Relaxed surfaces of Ba2NiPtO6 (P21/m)

Miller indices refer to the conventional cell with roughly a = 5.2 Å, b = 5.7 Å, c = 9.8 Å, beta = 90.3°. A slab's termination, or an adsorbate's site, needn't be the most stable one. Unless it was free, the lattice is the bulk crystal's, which may come from another functional.

A (001) slab (8 Ba, 4 Ni, 24 O and 4 Pt atoms), relaxed in r2SCAN+U:
40
Lattice="5.1989 0 0 0 5.6939 0 0 0 33.6697" pbc="T T F"
Ba 1.288 1.423 8.117
O 1.68 4.27 8.055
O 4.497 2.985 8.804
O 4.497 5.555 8.804
Ni 0.486 4.27 9.501
Pt 3.094 4.27 9.481
O 1.707 2.997 10.235
O 1.707 5.544 10.235
O 4.483 4.27 10.968
Ba 3.946 1.423 11.164
Ba 1.23 4.27 12.77
O 0.724 1.423 12.939
O 3.521 0.158 13.668
O 3.521 2.689 13.668
Pt 2.132 1.423 14.395
Ni 4.729 1.423 14.399
O 0.727 0.162 15.121
O 0.727 2.685 15.121
O 3.516 1.423 15.857
Ba 3.942 4.27 16.02
Ba 1.27 1.423 17.65
O 1.696 4.27 17.812
O 4.485 3.009 18.549
O 4.485 5.532 18.549
Ni 0.482 4.27 19.271
Pt 3.079 4.27 19.275
O 1.691 3.005 20.002
O 1.691 5.536 20.002
O 4.487 4.27 20.73
Ba 3.982 1.423 20.899
Ba 1.265 4.27 22.506
O 0.728 1.423 22.702
O 3.504 0.15 23.435
O 3.504 2.697 23.435
Pt 2.118 1.423 24.188
Ni 4.725 1.423 24.169
O 0.714 0.138 24.865
O 0.714 2.708 24.865
O 3.531 1.423 25.614
Ba 3.924 4.27 25.553

A (111) slab (12 Ba, 6 Ni, 36 O and 6 Pt atoms), relaxed in r2SCAN+U:
60
Lattice="7.7103 0 0 3.5013 10.4746 0 0 0 26.5878" pbc="T T F"
O 3.881 2.521 8.172
O 6.883 7.53 8.273
Ni 2.764 1.27 8.361
O 5.447 10.047 8.54
O 1.017 1.932 8.67
O 9.258 6.347 9.177
Ba 4.261 7.696 9.238
O 5.532 5.273 9.348
Ba 6.217 2.566 9.376
Pt 7.411 6.097 9.396
O 10.309 10.214 9.91
Ba 7.813 9.254 9.994
Pt 0.99 0.468 10.051
Ba 2.418 3.954 10.055
O 2.876 1.139 10.241
O 7.457 4.566 10.836
O 6.435 6.891 10.916
Ni 5.672 5.208 11.193
O 4.861 3.538 11.45
O 4.466 9.476 11.448
O 3.928 5.879 11.493
O 7.75 1.361 11.594
Ni 10.442 10.16 11.808
O 9.604 8.473 12.089
O 5.211 0.361 12.172
O 2.02 3.764 12.884
Ba 2.557 0.927 13.039
Pt 3.903 4.487 12.974
O 5.784 5.213 13.091
Ba 8.262 6.167 13.071
Ba 6.548 2.52 13.549
Ba 4.344 7.754 13.517
O 6.822 8.709 13.497
Pt 8.702 9.434 13.613
O 10.586 10.157 13.704
O 3.893 3.086 14.416
O 3.002 5.448 14.498
Ni 2.164 3.762 14.78
O 1.354 2.086 14.994
O 8.14 4.445 15.14
O 8.678 8.042 15.094
O 7.745 10.383 15.138
Ni 6.934 8.713 15.395
O 6.171 7.031 15.672
O 5.149 9.356 15.752
O 6.228 2.308 16.347
Pt 8.115 2.979 16.537
Ba 10.187 9.968 16.533
Ba 4.792 4.668 16.594
O 2.297 3.708 16.678
Ba 2.887 0.881 17.211
Pt 5.194 7.825 17.192
O 7.074 8.649 17.239
Ba 8.345 6.225 17.35
O 3.348 7.575 17.411
O 8.088 1.515 17.917
O 7.159 3.874 18.048
Ni 6.34 2.177 18.226
O 5.723 6.392 18.315
O 5.223 0.926 18.416

A (11-1) slab (12 Ba, 6 Ni, 36 O and 6 Pt atoms), relaxed in r2SCAN+U:
60
Lattice="7.7103 0 0 -3.5098 10.478 0 0 0 26.718" pbc="T T F"
O 1.916 2.409 8.209
O 2.86 4.939 8.168
Pt 1.202 4.133 8.508
O -0.728 3.519 8.86
O 0.206 5.904 8.902
O 0.405 10.414 9.131
Ba 4.371 2.905 9.198
O 3.761 9.107 9.416
Ni 2.143 9.748 9.441
Ba -1.279 8.062 9.538
O 5.273 5.57 9.93
Ba 0.532 1.293 10.108
Ni -0.703 4.864 10.162
Ba 2.602 6.579 10.232
O 0.998 4.164 10.447
O 5.71 0.692 10.688
O 1.248 8.741 10.766
Pt 3.856 0.037 11.157
O 6.152 3.841 11.523
O -0.604 6.211 11.528
O 2.922 1.766 11.573
O -1.514 9.876 11.619
Pt 5.247 5.581 11.946
O 3.366 4.98 12.413
O 4.316 7.327 12.392
O 0.364 1.444 12.75
Ni 2.106 0.748 12.965
Ba 2.99 9.522 13.009
O 3.85 0.065 13.199
Ba 0.866 4.3 13.15
O 1.754 6.977 13.519
Ba 4.737 2.742 13.568
Ba -0.897 7.998 13.709
Ni 3.497 6.294 13.753
O 5.24 5.598 13.968
O 2.237 2.062 14.305
O -2.222 10.193 14.326
Pt 0.356 1.462 14.772
O 2.681 5.276 15.145
O 3.608 7.644 15.099
O 6.207 0.831 15.19
O -0.549 3.202 15.195
Pt 1.747 7.005 15.561
O -0.107 6.35 16.03
O 0.846 8.779 15.952
O 4.605 2.878 16.271
Ba 3.002 0.464 16.486
Ni 6.306 2.178 16.556
Ba 5.071 5.75 16.61
O 0.331 1.473 16.788
Ba 3.373 9.458 17.18
Ni -0.05 7.772 17.277
O -1.668 8.413 17.302
Ba 1.232 4.137 17.52
O 1.688 7.106 17.587
O 5.397 1.138 17.816
O 6.332 3.523 17.858
Pt 4.401 2.909 18.21
O 3.687 4.633 18.509
O 2.743 2.103 18.55

A (111) slab (12 Ba, 6 Ni, 36 O and 6 Pt atoms), relaxed in r2SCAN+U:
60
Lattice="7.7103 0 0 3.5013 10.4746 0 0 0 26.6102" pbc="T T F"
O 4.062 2.156 8.076
O 8.195 4.43 8.274
Ni 2.955 0.92 8.386
O 1.219 1.587 8.563
O 5.63 9.707 8.703
Ba 6.449 2.518 9.155
O 5.542 5.118 9.302
O 9.077 6.819 9.337
Pt 7.502 5.771 9.425
Ba 4.015 7.639 9.512
Ba 2.609 3.81 9.664
O 10.417 10.065 9.98
Pt 1.112 0.312 10.088
O 2.982 1.017 10.259
Ba 7.843 9.068 10.313
O 6.432 6.91 10.848
O 7.274 4.527 10.922
Ni 5.572 5.215 11.153
O 4.801 3.518 11.414
O 3.811 5.844 11.397
O 7.837 1.333 11.532
O 4.553 9.452 11.6
Ni 10.536 10.146 11.882
O 5.289 0.328 12.23
O 9.745 8.456 12.235
O 1.922 3.69 12.836
Pt 3.787 4.462 12.888
Ba 8.211 6.196 13.018
Ba 2.568 0.927 13.135
O 5.647 5.247 13.054
Ba 6.537 2.52 13.475
Ba 4.395 7.725 13.593
O 6.959 8.675 13.556
Pt 8.819 9.459 13.723
O 10.684 10.232 13.774
O 3.816 3.119 14.38
O 2.861 5.465 14.375
Ni 2.069 3.776 14.729
O 8.053 4.469 15.01
O 1.268 2.114 15.078
O 8.794 8.078 15.213
O 7.804 10.404 15.196
Ni 7.034 8.707 15.457
O 5.332 9.395 15.689
O 6.174 7.011 15.762
Ba 4.763 4.853 16.298
O 6.122 2.43 16.351
Pt 7.993 3.135 16.522
O 2.189 3.856 16.63
Ba 9.997 10.112 16.946
Ba 8.591 6.283 17.099
Pt 5.104 8.151 17.185
O 3.528 7.103 17.273
O 7.064 8.803 17.308
Ba 2.656 0.929 17.455
O 6.976 4.215 17.907
O 7.885 1.86 18.047
Ni 6.149 2.527 18.225
O 4.411 9.492 18.336
O 5.042 1.291 18.534

A (10-2) slab (12 Ba, 6 Ni, 36 O and 6 Pt atoms), relaxed in r2SCAN+U:
60
Lattice="5.6939 0 0 0 14.2569 0 0 0 26.5425" pbc="T T F"
O 5.134 11.045 8.113
O 3.382 6.363 8.318
Ni 4.314 12.492 8.388
O 3.008 13.869 8.663
O 5.566 13.882 8.66
Ba 4.43 8.709 9.221
O 1.439 4.555 9.298
O 1.641 8.452 9.282
Pt 1.8 6.418 9.392
Ba 1.513 1.795 9.513
Ba 1.36 11.878 9.91
O 4.349 2.166 9.98
Pt 4.307 0.147 10.103
Ba 4.498 4.812 10.1
O 4.239 12.396 10.249
O 0.28 6.917 10.762
O 2.783 7.086 10.952
Ni 1.461 8.384 11.123
O 0.165 9.727 11.337
O 2.678 9.787 11.418
O 3.04 0.721 11.575
O 5.586 0.69 11.585
Ni 4.331 2.056 11.882
O 3.08 3.446 12.164
O 5.617 3.415 12.216
O 1.388 12.322 12.757
Pt 1.379 10.309 12.87
O 1.383 8.296 13.025
Ba 4.231 12.761 12.977
Ba 1.443 5.66 13.127
Ba 4.251 8.597 13.416
O 4.311 5.961 13.517
Ba 1.463 1.495 13.566
Pt 4.315 3.948 13.673
O 4.306 1.935 13.786
O 0.077 10.842 14.327
O 2.613 10.811 14.379
Ni 1.363 12.201 14.66
O 2.654 13.536 14.968
O 0.108 13.567 14.957
O 3.016 4.47 15.124
O 5.528 4.53 15.205
Ni 4.233 5.873 15.42
O 2.911 7.171 15.59
O 5.414 7.339 15.781
O 1.455 1.861 16.294
Ba 1.196 9.445 16.442
Pt 1.387 14.11 16.44
Ba 4.334 2.379 16.632
O 1.345 12.091 16.563
Ba 4.181 12.462 17.029
Pt 3.894 7.839 17.151
O 4.255 9.702 17.245
Ba 1.264 5.548 17.322
O 4.053 5.805 17.26
O 0.128 0.375 17.883
O 2.686 0.388 17.879
Ni 1.379 1.765 18.155
O 2.311 7.894 18.225
O 0.56 3.212 18.429

A (112) slab (16 Ba, 8 Ni, 48 O and 8 Pt atoms), relaxed in r2SCAN+U:
80
Lattice="7.7103 0 0 -0.7035 12.4057 0 0 0 27.8395" pbc="T T F"
O 0.813 0.652 8.183
O 0.74 3.872 8.159
Ni 1.429 5.55 8.5
O 2.614 6.802 8.485
Ba 3.494 9.326 8.746
O 6.144 10.612 8.7
Ba 6.114 0.823 8.921
O -0.275 5.951 8.881
Pt 0.37 11.321 9.015
O 2.273 11.636 9.078
O 5.489 3.495 9.555
Ba 2.191 2.024 9.784
Pt 7.36 4.186 9.838
O 0.399 9.495 9.991
O 1.57 4.913 10.176
O 5.507 8.26 10.23
Ni 6.329 9.963 10.429
Ba 4.133 5.778 10.503
O -0.621 11.646 10.67
O 7.339 2.417 10.85
O 4.556 10.486 10.955
O 4.758 1.292 11.146
Ba 0.21 7.199 11.305
Ni 5.593 2.976 11.359
O 6.415 4.66 11.581
O 2.722 8.074 11.615
O 3.855 3.53 11.843
Pt 4.597 8.752 11.958
Ba 1.862 10.803 11.97
O 6.463 9.431 12.273
O 1.944 1.124 12.566
Pt 3.819 1.798 12.87
Ba 5.757 12.161 12.936
O 4.572 7.003 12.979
O 5.703 2.464 13.177
O 2.003 5.865 13.256
Ba 0.489 3.459 13.41
Ni 2.831 7.557 13.449
O 3.646 9.244 13.665
O 3.806 0.065 13.909
O 1.09 8.123 13.93
O 0.546 11.349 14.175
Ni 2.064 0.63 14.391
Ba 4.406 4.728 14.43
O 2.892 2.322 14.583
O 6.902 5.723 14.662
O 0.323 1.184 14.86
Ba 6.146 8.432 14.903
Pt 1.076 6.389 14.97
O 2.952 7.063 15.273
O 5.439 11.161 15.566
Ba 2.33 9.789 15.869
Pt -0.405 11.841 15.882
O 1.041 4.657 15.996
O 2.173 0.113 16.225
O 6.191 3.527 16.259
Ba 4.686 0.988 16.535
Ni 7.013 5.211 16.481
O 0.137 6.895 16.694
O -0.364 10.107 16.885
O 5.267 5.771 16.99
O 4.813 8.947 17.17
Ba 0.762 2.409 17.337
Ni 5.573 10.63 17.41
O 6.396 12.333 17.609
O 3.326 3.274 17.664
O 3.792 11.098 17.849
Pt 5.245 4.001 18.001
Ba 2.705 6.163 18.056
O 7.116 4.692 18.285
O 1.919 8.957 18.761
Pt 3.822 9.272 18.825
Ba 6.492 7.364 18.918
O 5.17 2.236 18.959
O 5.758 9.981 19.14
Ba 0.698 11.267 19.094
Ni 3.466 2.637 19.34
O 2.281 1.385 19.354
O 4.155 4.315 19.68
O 4.083 7.535 19.656

A (11-2) slab (16 Ba, 8 Ni, 48 O and 8 Pt atoms), relaxed in r2SCAN+U:
80
Lattice="7.7103 0 0 0.695 12.4115 0 0 0 27.755" pbc="T T F"
O 7.317 6.488 7.922
Ni 1.362 6.044 8.379
O 2.271 1.114 8.465
O 3.052 5.567 8.459
Ba 3.92 8.108 8.553
O 7.321 2.224 8.922
Pt 0.628 0.413 9.033
Ba 5.763 4.445 8.964
O 1.453 7.712 9.201
O 2.113 11.091 9.216
O 7.082 12.344 9.517
O 6.282 9.014 9.705
Pt 7.284 7.27 9.793
O 4.654 2.175 9.983
Ba 1.939 3.252 10.018
O 0.527 5.457 9.951
Ba 4.493 11.939 10.155
Ni 6.399 1.572 10.409
O 5.419 6.778 10.413
O 0.378 0.97 10.887
O 3.79 9.044 10.893
Ni 5.535 8.459 11.323
Ba 8.22 10.516 11.268
O 6.471 3.241 11.361
O 7.28 7.894 11.741
O 3.658 4.542 11.847
Pt 4.609 2.744 11.917
Ba 2.207 6.827 11.919
O 5.52 0.958 12
O 5.66 10.124 12.185
O 2.72 2.282 12.511
O 2.87 11.468 12.706
Pt 3.795 9.688 12.809
O 4.723 7.892 12.948
O 1.09 4.508 13.025
Ba 6.037 5.599 13.014
Ba 0.188 1.844 13.434
Ni 2.849 3.913 13.441
O 1.929 9.213 13.413
O 4.578 3.318 13.858
O 8.032 11.47 13.897
Ba 4.017 0.532 14.321
O 2.97 5.575 14.342
Ni 2.051 10.876 14.314
Ba 6.573 9.189 14.741
O 3.81 10.28 14.73
O 7.887 6.896 14.807
Pt 1.105 5.1 14.946
O 2.03 3.32 15.049
O 1.485 0.095 15.244
O 6.95 4.665 15.57
O 6.395 1.418 15.755
Ba 2.693 7.962 15.836
Pt 8.001 12.044 15.838
O 1.242 10.247 15.908
O 5.33 6.894 16.014
Ni 7.075 6.329 16.432
O 6.139 11.547 16.394
Ba 4.39 4.272 16.487
O 3.827 1.406 16.868
O 1.11 5.744 16.862
Ni 5.516 0.805 17.346
O 7.191 8.01 17.342
Ba 0.407 2.849 17.6
Ba 2.96 11.537 17.737
O 7.261 0.202 17.772
O 4.372 9.331 17.804
O 6.328 5.774 18.049
Pt 5.327 7.518 17.962
O 5.528 2.444 18.238
O 2.787 3.697 18.539
O 3.447 7.076 18.553
Pt 3.577 1.964 18.722
O 4.594 0.153 18.833
Ba 6.847 10.343 18.791
Ba 0.98 6.68 19.202
O 1.934 1.263 19.29
O 1.848 9.221 19.296
Ni 3.538 8.744 19.376
O 5.293 8.3 19.833

A (102) slab (12 Ba, 6 Ni, 36 O and 6 Pt atoms), relaxed in r2SCAN+U with the first 24 atoms held:
60
Lattice="5.6939 0 0 0 14.2477 0 0 0 26.6379" pbc="T T F"
O 3.006 11.393 11.457
O 5.534 11.393 11.457
O 0.16 1.935 11.624
O 2.687 1.935 11.624
Pt 4.27 9.881 11.873
O 3.01 8.356 12.302
O 5.531 8.356 12.302
O 1.423 13.938 12.741
Ni 1.423 1.556 12.987
Ba 1.423 6.296 13
Ba 4.27 13.454 12.993
O 1.423 3.441 13.221
O 4.27 6.096 13.417
Ba 4.27 3.24 13.638
Ba 1.423 10.33 13.645
Ni 4.27 7.98 13.651
O 4.27 9.846 13.897
O 0.163 1.18 14.336
O 2.684 1.18 14.336
Pt 1.423 13.903 14.765
O 3.006 7.601 15.014
O 5.534 7.601 15.014
O 0.16 12.391 15.181
O 2.687 12.391 15.181
O 2.938 0.81 8.16
O 5.602 0.81 8.16
Pt 4.27 13.761 8.397
O 3.01 12.159 8.769
O 5.531 12.159 8.769
O 1.423 3.612 9.156
Ba 4.27 2.752 9.34
Ni 1.423 5.448 9.487
O 1.423 7.201 9.45
Ba 1.423 10.132 9.472
O 4.27 9.861 9.851
Ni 4.27 11.743 10.06
Ba 1.423 14.041 10.065
Ba 4.27 7.048 10.275
O 4.27 13.579 10.333
O 0.111 4.967 10.757
O 2.736 4.967 10.757
Pt 1.423 3.456 11.177
Pt 4.27 6.08 15.461
O 2.958 4.569 15.88
O 5.583 4.569 15.88
O 1.423 10.205 16.305
Ba 1.423 2.488 16.363
Ba 4.27 9.743 16.573
Ni 1.423 12.041 16.578
O 1.423 13.923 16.787
O 4.27 2.335 17.188
Ni 4.27 4.088 17.151
Ba 4.27 13.652 17.166
Ba 1.423 6.784 17.297
O 4.27 5.924 17.482
O 0.163 11.625 17.869
O 2.684 11.625 17.869
Pt 1.423 10.023 18.241
O 0.091 8.727 18.478
O 2.755 8.727 18.478

A (10-1) slab (12 Ba, 6 Ni, 36 O and 6 Pt atoms), relaxed in r2SCAN+U:
60
Lattice="5.6939 0 0 0 11.0502 0 0 0 29.562" pbc="T T F"
O 0.06 3.884 8.272
O 2.787 3.884 8.272
Ni 1.423 9.332 8.356
Ba 1.423 1.64 8.897
O 4.27 1.778 9.157
O 0.169 10.077 9.303
O 2.678 10.077 9.303
Pt 4.27 3.702 9.359
Ba 1.423 5.631 9.874
O 4.27 5.673 10.009
O 1.423 8.015 10.619
Pt 1.423 9.957 10.924
O 3.015 3.661 10.998
O 5.525 3.661 10.998
Ba 4.27 8.211 11
O 1.423 0.885 11.499
Ni 4.27 4.858 11.713
Ba 4.27 1.195 11.786
O 3.002 6.05 12.451
O 5.539 6.05 12.451
O 0.168 9.957 12.495
O 2.679 9.957 12.495
Ni 1.423 0.116 13.234
Ba 1.423 3.74 13.245
O 4.27 4.102 13.471
O 0.162 1.306 13.976
O 2.685 1.306 13.976
Pt 4.27 6.043 14.016
Ba 1.423 7.892 13.994
O 4.27 7.987 14.589
O 1.423 10.411 14.973
Pt 1.423 1.304 15.546
O 3.009 6.041 15.586
O 5.532 6.041 15.586
Ba 4.27 10.505 15.568
O 1.423 3.245 16.091
Ba 4.27 3.607 16.317
Ni 4.27 7.231 16.328
O 0.155 1.297 17.111
O 2.692 1.297 17.111
O 3.015 8.44 17.067
O 5.526 8.44 17.067
Ni 1.423 2.489 17.849
Ba 1.423 6.152 17.776
O 4.27 6.462 18.063
O 0.168 3.686 18.564
O 2.678 3.686 18.564
Pt 4.27 8.44 18.638
Ba 1.423 10.186 18.562
O 4.27 10.382 18.943
O 1.423 1.674 19.553
Ba 4.27 1.716 19.688
Pt 1.423 3.645 20.203
O 3.016 8.321 20.259
O 5.525 8.321 20.259
O 1.423 5.569 20.405
Ba 4.27 5.707 20.665
Ni 4.27 9.065 21.206
O 2.907 3.463 21.29
O 5.634 3.463 21.29

A (100) slab (8 Ba, 4 Ni, 24 O and 4 Pt atoms), relaxed in r2SCAN+U with the first 16 atoms held:
40
Lattice="5.6939 0 0 0 9.7475 0 0 0 25.9694" pbc="T T F"
Ba 4.27 8.937 11.122
Ba 1.423 4.046 11.151
O 3.01 1.716 11.674
O 5.531 1.716 11.674
O 4.27 3.898 11.677
Ni 1.423 7.311 11.905
Ni 4.27 2.444 12.87
O 1.423 5.856 13.099
O 0.163 8.038 13.102
O 2.684 8.038 13.102
Ba 4.27 5.708 13.624
Ba 1.423 0.817 13.654
O 4.27 0.984 14.085
O 3.006 3.179 14.078
O 5.534 3.179 14.078
Pt 1.423 7.309 14.508
O 1.423 5.72 8.307
O 2.889 8.057 8.446
O 5.652 8.057 8.446
Ba 4.27 5.526 8.553
Ba 1.423 0.968 8.745
O 4.27 0.874 9.135
O 2.895 3.226 9.136
O 5.645 3.226 9.136
Pt 1.423 7.33 9.305
Pt 4.27 2.441 10.225
O 0.167 6.572 10.743
O 2.68 6.572 10.743
O 1.423 8.808 10.743
Pt 4.27 2.43 15.476
O 1.423 8.861 15.796
O 0.156 6.472 15.934
O 2.691 6.472 15.934
Ba 4.27 8.969 15.941
Ba 1.423 3.915 16.174
O 2.93 1.684 16.85
O 5.611 1.684 16.85
O 4.27 3.846 17.002
Ni 1.423 7.085 17.021
Ni 4.27 2.39 17.951

A (100) slab (8 Ba, 4 Ni, 24 O and 4 Pt atoms), relaxed in r2SCAN+U with the first 16 atoms held:
40
Lattice="5.6939 0 0 0 9.7475 0 0 0 25.9694" pbc="T T F"
Ba 4.27 8.937 11.122
Ba 1.423 4.046 11.151
O 3.01 1.716 11.674
O 5.531 1.716 11.674
O 4.27 3.898 11.677
Ni 1.423 7.311 11.905
Ni 4.27 2.444 12.87
O 1.423 5.856 13.099
O 0.163 8.038 13.102
O 2.684 8.038 13.102
Ba 4.27 5.708 13.624
Ba 1.423 0.817 13.654
O 4.27 0.984 14.085
O 3.006 3.179 14.078
O 5.534 3.179 14.078
Pt 1.423 7.309 14.508
O 1.423 5.713 8.356
O 0.008 8.139 8.414
O 2.839 8.139 8.414
Ba 4.27 5.569 8.586
Ba 1.423 0.937 8.711
O 4.27 0.882 9.14
O 2.904 3.242 9.136
O 5.637 3.242 9.136
Pt 1.423 7.329 9.314
Pt 4.27 2.447 10.223
O 0.154 6.578 10.742
O 2.693 6.578 10.742
O 1.423 8.801 10.745
Pt 4.27 2.43 15.476
O 1.423 8.862 15.795
O 0.152 6.474 15.929
O 2.695 6.474 15.929
Ba 4.27 8.962 15.94
Ba 1.423 3.923 16.17
O 2.932 1.686 16.851
O 5.609 1.686 16.851
O 4.27 3.848 17.002
Ni 1.423 7.082 17.022
Ni 4.27 2.392 17.951

A (203) slab (24 Ba, 12 Ni, 72 O and 12 Pt atoms), relaxed in r2SCAN+U with the first 44 atoms held:
120
Lattice="5.6939 0 0 0 24.9583 0 0 0 27.4658" pbc="T T F"
O 0.16 2.941 11.444
O 2.687 2.941 11.444
O 3.006 23.134 11.961
O 5.534 23.134 11.961
Ba 1.423 7.454 12.184
Ba 1.423 11.538 12.248
O 0.163 16.682 12.205
O 2.684 16.682 12.205
O 4.27 7.315 12.625
Ni 4.27 9.213 12.589
O 4.27 11.095 12.566
Pt 4.27 21.697 12.589
Ni 1.423 2.76 12.846
O 1.423 4.659 12.81
Pt 1.423 15.235 12.847
O 1.423 0.878 12.869
Ba 4.27 0.435 13.187
O 3.01 20.249 13.231
O 5.531 20.249 13.231
Ba 4.27 4.52 13.251
O 0.16 13.797 13.474
O 2.687 13.797 13.474
O 3.006 9.032 13.991
O 5.534 9.032 13.991
O 0.163 2.58 14.235
O 2.684 2.58 14.235
Ba 1.423 18.31 14.214
Ba 1.423 22.394 14.279
Pt 4.27 7.595 14.619
Ni 4.27 20.069 14.619
O 4.27 21.951 14.597
O 4.27 18.171 14.656
O 1.423 15.515 14.84
Pt 1.423 1.132 14.877
O 1.423 11.734 14.9
Ni 1.423 13.616 14.877
Ba 4.27 11.291 15.218
O 3.01 6.147 15.261
O 5.531 6.147 15.261
Ba 4.27 15.376 15.282
O 0.16 24.653 15.505
O 2.687 24.653 15.505
O 3.006 19.888 16.022
O 5.534 19.888 16.022
O 2.351 18.429 7.179
O 2.903 1.341 8.175
O 5.588 1.343 8.185
O 3.997 14.15 8.245
Ba 1.484 14.769 8.325
Ni 3.94 12.428 8.402
O 4.214 10.522 8.534
Pt 4.244 0.118 8.602
O 1.386 7.81 8.642
Pt 1.412 18.373 8.636
O 0.068 19.628 8.604
O 1.41 4.207 8.765
Ni 1.399 6.049 8.837
Ba 1.372 10.335 8.752
Ba 4.258 3.429 9.121
O 2.993 23.565 9.193
O 5.497 23.57 9.181
Ba 4.247 7.747 9.415
O 2.676 16.884 9.425
O 0.203 17.018 9.463
O 2.968 12.25 9.936
Ba 1.346 21.658 10.015
O 0.025 12.193 10.117
Ba 1.404 0.608 10.247
O 0.08 5.783 10.162
O 2.738 5.794 10.151
O 4.253 0.221 10.543
Pt 4.292 10.87 10.548
Ni 4.25 23.309 10.542
O 4.245 21.433 10.594
O 1.475 18.693 10.652
Pt 1.419 4.367 10.796
Ni 1.456 16.834 10.812
O 1.422 14.949 10.852
Ba 4.293 14.499 11.049
Ba 4.309 18.66 11.053
O 2.981 9.401 11.161
O 5.549 9.4 11.166
O 0.144 13.429 16.3
O 2.713 13.429 16.304
Ba 1.385 4.169 16.413
Ba 1.401 8.331 16.418
O 4.272 7.88 16.613
Ni 4.237 5.996 16.654
Pt 4.275 18.462 16.67
O 4.219 4.136 16.814
O 1.449 1.396 16.872
Pt 1.402 11.959 16.917
O 1.441 22.608 16.923
Ni 1.444 24.479 16.924
Ba 4.289 22.222 17.219
O 5.669 10.636 17.349
O 2.956 17.035 17.314
O 5.614 17.046 17.304
Ba 4.348 1.171 17.451
O 2.726 10.579 17.529
O 5.49 5.811 18.003
O 3.017 5.946 18.041
Ba 1.447 15.082 18.051
Ba 1.436 19.4 18.345
O 0.196 24.217 18.284
O 2.701 24.223 18.273
Ni 4.295 16.78 18.629
Ba 4.322 12.494 18.714
O 4.284 18.622 18.701
Pt 4.281 4.457 18.83
O 4.308 15.019 18.824
O 5.626 3.202 18.862
O 1.48 12.307 18.932
Pt 1.45 22.711 18.864
Ba 4.21 8.06 19.141
Ni 1.754 10.401 19.064
O 1.697 8.679 19.221
O 0.106 21.486 19.282
O 2.79 21.488 19.29
O 3.343 4.401 20.288
